Relaxed point defects in Nb10NiSi5 (I422)

Each is one defect in a periodic cell, named by the atoms that it adds and removes. Nearby atoms may have rearranged, and its site needn't be the most stable one. Unless it was free, the lattice is the bulk crystal's, which may come from another functional.

One Nb vacancy (Nb39Ni4Si20), relaxed in r2SCAN:
63
Lattice="-6.5968 -6.5968 0 6.5968 -6.5968 0 0 0 11.7778" pbc="T T T"
Ni 0 -6.597 0.018
Si -3.298 -3.298 0.017
Si 3.298 -3.298 0.017
Nb -1.086 -11.044 1.16
Nb 1.109 -8.807 1.196
Nb -2.211 -7.706 1.196
Nb 4.447 -7.682 1.16
Nb -4.447 -5.511 1.16
Nb 2.211 -5.488 1.196
Nb -1.109 -4.386 1.196
Nb 1.086 -2.15 1.16
Si -0.837 -9.071 2.94
Si 2.475 -7.433 2.94
Nb 0 -6.597 2.917
Si -2.475 -5.76 2.94
Si 0.837 -4.122 2.94
Si 0.817 -10.839 2.957
Si -4.242 -7.413 2.957
Si 4.242 -5.78 2.957
Nb -3.298 -3.298 2.952
Nb 3.298 -3.298 2.952
Si -0.817 -2.355 2.957
Nb -1.122 -10.979 4.747
Nb 1.112 -8.8 4.694
Nb -2.203 -7.709 4.694
Nb 4.382 -7.718 4.747
Nb -4.382 -5.475 4.747
Nb 2.203 -5.485 4.694
Nb -1.112 -4.394 4.694
Nb 1.122 -2.215 4.747
Si 0 -6.597 5.866
Ni -3.298 -3.298 5.879
Ni 3.298 -3.298 5.879
Si 0 0 5.955
Nb -1.096 -8.808 7.042
Nb 2.211 -7.693 7.042
Nb -2.211 -5.501 7.042
Nb 1.096 -4.386 7.042
Nb 1.11 -10.991 7.069
Nb -4.394 -7.707 7.069
Nb 4.394 -5.487 7.069
Nb -1.11 -2.203 7.069
Si -0.848 -10.74 8.836
Si 0.851 -9.036 8.826
Si -2.439 -7.448 8.826
Si 4.143 -7.445 8.836
Nb 0 -6.597 8.842
Si -4.143 -5.749 8.836
Si 2.439 -5.745 8.826
Si -0.851 -4.158 8.826
Nb -3.298 -3.298 8.815
Nb 3.298 -3.298 8.815
Si 0.848 -2.454 8.836
Nb 0 0 8.835
Nb 1.102 -10.985 10.6
Nb -1.093 -8.792 10.612
Nb -4.389 -7.699 10.6
Nb 2.196 -7.69 10.612
Nb -2.196 -5.504 10.612
Nb 4.389 -5.495 10.6
Nb 1.093 -4.401 10.612
Nb -1.102 -2.208 10.6
Ni 0 0 11.698

One Ni vacancy (Nb40Ni3Si20), relaxed in r2SCAN:
63
Lattice="-6.5968 -6.5968 0 6.5968 -6.5968 0 0 0 11.7778" pbc="T T T"
Ni 0 -6.597 0
Si -3.298 -3.298 0
Si 3.298 -3.298 0
Nb -1.093 -10.982 1.16
Nb 1.096 -8.787 1.174
Nb -2.19 -7.693 1.174
Nb 4.386 -7.689 1.16
Nb -4.386 -5.504 1.16
Nb 2.19 -5.501 1.174
Nb -1.096 -4.407 1.174
Nb 1.093 -2.211 1.16
Si 0.848 -10.758 2.934
Si -0.848 -9.053 2.942
Si -4.161 -7.445 2.934
Si 2.456 -7.445 2.942
Nb 0 -6.597 2.932
Si -2.456 -5.749 2.942
Si 4.161 -5.749 2.934
Si 0.848 -4.141 2.942
Nb -3.298 -3.298 2.947
Nb 3.298 -3.298 2.947
Si -0.848 -2.436 2.934
Nb 0 0 2.975
Nb -1.101 -10.987 4.72
Nb 1.106 -8.802 4.714
Nb -2.205 -7.703 4.714
Nb 4.39 -7.697 4.72
Nb -4.39 -5.496 4.72
Nb 2.205 -5.491 4.714
Nb -1.106 -4.392 4.714
Nb 1.101 -2.207 4.72
Si 0 -6.597 5.889
Ni -3.298 -3.298 5.889
Ni 3.298 -3.298 5.889
Si 0 0 5.889
Nb 1.101 -10.987 7.058
Nb -1.106 -8.802 7.064
Nb -4.39 -7.697 7.058
Nb 2.205 -7.703 7.064
Nb -2.205 -5.491 7.064
Nb 4.39 -5.496 7.058
Nb 1.106 -4.392 7.064
Nb -1.101 -2.207 7.058
Si -0.848 -10.758 8.844
Si 0.848 -9.053 8.835
Si -2.456 -7.445 8.835
Si 4.161 -7.445 8.844
Nb 0 -6.597 8.846
Si -4.161 -5.749 8.844
Si 2.456 -5.749 8.835
Si -0.848 -4.141 8.835
Nb -3.298 -3.298 8.831
Nb 3.298 -3.298 8.831
Si 0.848 -2.436 8.844
Nb 0 0 8.803
Nb 1.093 -10.982 10.617
Nb -1.096 -8.787 10.604
Nb -4.386 -7.689 10.617
Nb 2.19 -7.693 10.604
Nb -2.19 -5.501 10.604
Nb 4.386 -5.504 10.617
Nb 1.096 -4.407 10.604
Nb -1.093 -2.211 10.617

One Si vacancy (Nb40Ni4Si19), relaxed in r2SCAN:
63
Lattice="-6.5968 -6.5968 0 6.5968 -6.5968 0 0 0 11.7778" pbc="T T T"
Ni 0.001 -13.189 0.004
Si -3.294 -9.898 0.014
Si 3.3 -9.887 0.013
Ni 0.018 -6.598 0.019
Nb 1.044 -8.839 1.123
Nb 4.409 -7.67 1.138
Nb 2.196 -5.521 1.137
Nb -1.116 -11.022 1.207
Nb -2.181 -7.685 1.186
Nb -4.396 -5.488 1.182
Nb -1.095 -4.397 1.182
Nb 1.09 -2.201 1.183
Si 0.848 -10.736 2.946
Nb 3.252 -9.83 2.931
Si -0.841 -9.048 2.943
Si -4.143 -7.441 2.944
Nb 6.588 -6.591 2.94
Si 4.052 -5.843 2.944
Si -2.429 -5.727 2.944
Si 0.861 -4.175 2.942
Nb 3.304 -3.307 2.949
Si -0.877 -2.437 2.947
Nb 0.065 -6.643 2.958
Nb -1.127 -11.012 4.682
Nb -2.189 -7.694 4.707
Nb -4.387 -5.48 4.703
Nb -1.099 -4.394 4.707
Nb 1.097 -2.209 4.706
Nb 1.056 -8.851 4.766
Nb 4.374 -7.699 4.752
Nb 2.225 -5.486 4.751
Si -0.003 -13.189 5.875
Ni -3.294 -9.894 5.885
Ni 3.297 -9.877 5.87
Si 0.009 -6.595 5.875
Nb 2.206 -7.679 7.043
Nb -1.095 -2.198 7.05
Nb 1.109 -10.981 7.054
Nb -1.094 -8.791 7.055
Nb -4.392 -7.701 7.055
Nb -2.2 -5.494 7.056
Nb 4.398 -5.486 7.062
Nb 1.109 -4.393 7.054
Si -0.842 -10.737 8.833
Nb -3.296 -9.892 8.825
Si 0.86 -9.035 8.833
Si -2.447 -7.444 8.836
Si 4.152 -7.446 8.829
Nb -6.594 -6.595 8.841
Si -4.146 -5.745 8.831
Si 2.449 -5.743 8.838
Si -0.847 -4.145 8.833
Nb -3.294 -3.298 8.804
Si 0.852 -2.447 8.833
Nb 0.001 -6.593 8.863
Nb 1.105 -10.989 10.612
Nb -1.086 -8.786 10.613
Nb -4.403 -7.69 10.612
Nb 2.216 -7.689 10.624
Nb -2.195 -5.498 10.61
Nb 4.409 -5.498 10.605
Nb 1.101 -4.394 10.617
Nb -1.095 -2.19 10.613
